Relaxed structures from a DFT study of In on Ag's site in Ag (Fm-3m)

They can include metastable forms and reference structures, such as a clean host or a free molecule. Learned potentials proposed many of the starting structures, and made any amorphous part.

A periodic cell (Ag215In), relaxed in r2SCAN:
216
Lattice="0 12.314 12.314 12.314 0 12.314 12.314 12.314 0" pbc="T T T"
In 0 0 0
Ag 2.072 2.072 0
Ag 4.11 4.11 0
Ag 6.157 6.157 0
Ag 8.204 8.204 0
Ag 10.242 10.242 0
Ag 2.072 0 2.072
Ag 0 2.072 2.072
Ag 4.111 2.057 2.057
Ag 2.057 4.111 2.057
Ag 6.159 4.106 2.054
Ag 4.106 6.159 2.054
Ag 8.208 6.155 2.054
Ag 6.155 8.208 2.054
Ag 10.257 8.203 2.057
Ag 12.314 10.242 2.072
Ag 8.203 10.257 2.057
Ag 10.242 12.314 2.072
Ag 4.11 0 4.11
Ag 2.057 2.057 4.111
Ag 6.159 2.054 4.106
Ag 0 4.11 4.11
Ag 4.108 4.108 4.108
Ag 8.209 4.105 4.105
Ag 2.054 6.159 4.106
Ag 6.157 6.157 4.105
Ag 10.26 6.155 4.106
Ag 4.105 8.209 4.105
Ag 8.206 8.206 4.108
Ag 12.314 8.204 4.11
Ag 6.155 10.26 4.106
Ag 10.257 10.257 4.111
Ag 8.204 12.314 4.11
Ag 12.314 12.314 4.116
Ag 6.157 0 6.157
Ag 4.106 2.054 6.159
Ag 8.208 2.054 6.155
Ag 2.054 4.106 6.159
Ag 6.157 4.105 6.157
Ag 10.26 4.106 6.155
Ag 0 6.157 6.157
Ag 4.105 6.157 6.157
Ag 8.209 6.157 6.157
Ag 12.314 6.157 6.157
Ag 2.054 8.208 6.155
Ag 6.157 8.209 6.157
Ag 10.26 8.208 6.159
Ag 14.368 8.208 6.159
Ag 4.106 10.26 6.155
Ag 8.208 10.26 6.159
Ag 12.314 10.259 6.159
Ag 16.42 10.26 6.159
Ag 6.157 12.314 6.157
Ag 10.259 12.314 6.159
Ag 14.369 12.314 6.159
Ag 8.208 14.368 6.159
Ag 12.314 14.369 6.159
Ag 10.26 16.42 6.159
Ag 8.204 0 8.204
Ag 6.155 2.054 8.208
Ag 10.257 2.057 8.203
Ag 4.105 4.105 8.209
Ag 8.206 4.108 8.206
Ag 12.314 4.11 8.204
Ag 2.054 6.155 8.208
Ag 6.157 6.157 8.209
Ag 10.26 6.159 8.208
Ag 14.368 6.159 8.208
Ag 0 8.204 8.204
Ag 4.108 8.206 8.206
Ag 8.209 8.209 8.209
Ag 12.314 8.209 8.209
Ag 16.419 8.209 8.209
Ag 2.057 10.257 8.203
Ag 6.159 10.26 8.208
Ag 10.262 10.262 8.21
Ag 14.366 10.262 8.21
Ag 18.469 10.26 8.208
Ag 4.11 12.314 8.204
Ag 8.209 12.314 8.209
Ag 12.314 12.314 8.209
Ag 16.419 12.314 8.209
Ag 6.159 14.368 8.208
Ag 10.262 14.366 8.21
Ag 14.366 14.366 8.21
Ag 8.209 16.419 8.209
Ag 12.314 16.419 8.209
Ag 10.26 18.469 8.208
Ag 10.242 0 10.242
Ag 12.314 2.072 10.242
Ag 0 10.242 10.242
Ag 2.072 12.314 10.242
Ag 8.203 2.057 10.257
Ag 6.155 4.106 10.26
Ag 10.257 4.111 10.257
Ag 4.106 6.155 10.26
Ag 8.208 6.159 10.26
Ag 12.314 6.159 10.259
Ag 16.42 6.159 10.26
Ag 2.057 8.203 10.257
Ag 6.159 8.208 10.26
Ag 10.262 8.21 10.262
Ag 14.366 8.21 10.262
Ag 18.469 8.208 10.26
Ag 4.111 10.257 10.257
Ag 8.21 10.262 10.262
Ag 12.314 10.262 10.262
Ag 16.418 10.262 10.262
Ag 6.159 12.314 10.259
Ag 10.262 12.314 10.262
Ag 14.366 12.314 10.262
Ag 18.469 12.314 10.259
Ag 8.21 14.366 10.262
Ag 12.314 14.366 10.262
Ag 16.418 14.366 10.262
Ag 6.159 16.42 10.26
Ag 10.262 16.418 10.262
Ag 14.366 16.418 10.262
Ag 8.208 18.469 10.26
Ag 12.314 18.469 10.259
Ag 10.242 2.072 12.314
Ag 8.204 4.11 12.314
Ag 12.314 4.116 12.314
Ag 6.157 6.157 12.314
Ag 10.259 6.159 12.314
Ag 14.369 6.159 12.314
Ag 4.11 8.204 12.314
Ag 8.209 8.209 12.314
Ag 12.314 8.209 12.314
Ag 16.419 8.209 12.314
Ag 2.072 10.242 12.314
Ag 6.159 10.259 12.314
Ag 10.262 10.262 12.314
Ag 14.366 10.262 12.314
Ag 18.469 10.259 12.314
Ag 4.116 12.314 12.314
Ag 8.209 12.314 12.314
Ag 12.314 12.314 12.314
Ag 16.419 12.314 12.314
Ag 20.512 12.314 12.314
Ag 6.159 14.369 12.314
Ag 10.262 14.366 12.314
Ag 14.366 14.366 12.314
Ag 18.469 14.369 12.314
Ag 8.209 16.419 12.314
Ag 12.314 16.419 12.314
Ag 16.419 16.419 12.314
Ag 10.259 18.469 12.314
Ag 14.369 18.469 12.314
Ag 12.314 20.512 12.314
Ag 8.208 6.159 14.368
Ag 12.314 6.159 14.369
Ag 6.159 8.208 14.368
Ag 10.262 8.21 14.366
Ag 14.366 8.21 14.366
Ag 8.21 10.262 14.366
Ag 12.314 10.262 14.366
Ag 16.418 10.262 14.366
Ag 6.159 12.314 14.369
Ag 10.262 12.314 14.366
Ag 14.366 12.314 14.366
Ag 18.469 12.314 14.369
Ag 8.21 14.366 14.366
Ag 12.314 14.366 14.366
Ag 16.418 14.366 14.366
Ag 20.517 14.371 14.371
Ag 10.262 16.418 14.366
Ag 14.366 16.418 14.366
Ag 18.469 16.42 14.368
Ag 22.571 16.425 14.371
Ag 12.314 18.469 14.369
Ag 16.42 18.469 14.368
Ag 14.371 20.517 14.371
Ag 16.425 22.571 14.371
Ag 10.26 6.159 16.42
Ag 8.209 8.209 16.419
Ag 12.314 8.209 16.419
Ag 6.159 10.26 16.42
Ag 10.262 10.262 16.418
Ag 14.366 10.262 16.418
Ag 8.209 12.314 16.419
Ag 12.314 12.314 16.419
Ag 16.419 12.314 16.419
Ag 10.262 14.366 16.418
Ag 14.366 14.366 16.418
Ag 18.469 14.368 16.42
Ag 22.571 14.371 16.425
Ag 12.314 16.419 16.419
Ag 16.419 16.419 16.419
Ag 20.52 16.422 16.422
Ag 14.368 18.469 16.42
Ag 18.471 18.471 16.419
Ag 16.422 20.52 16.422
Ag 14.371 22.571 16.425
Ag 10.26 8.208 18.469
Ag 8.208 10.26 18.469
Ag 12.314 10.259 18.469
Ag 10.259 12.314 18.469
Ag 14.369 12.314 18.469
Ag 12.314 14.369 18.469
Ag 16.42 14.368 18.469
Ag 14.368 16.42 18.469
Ag 18.471 16.419 18.471
Ag 16.419 18.471 18.471
Ag 20.522 18.471 18.471
Ag 18.471 20.522 18.471
Ag 12.314 12.314 20.512
Ag 14.371 14.371 20.517
Ag 16.422 16.422 20.52
Ag 18.471 18.471 20.522
Ag 20.52 20.52 20.52
Ag 22.571 22.571 20.517
Ag 16.425 14.371 22.571
Ag 14.371 16.425 22.571
Ag 22.571 20.517 22.571
Ag 20.517 22.571 22.571
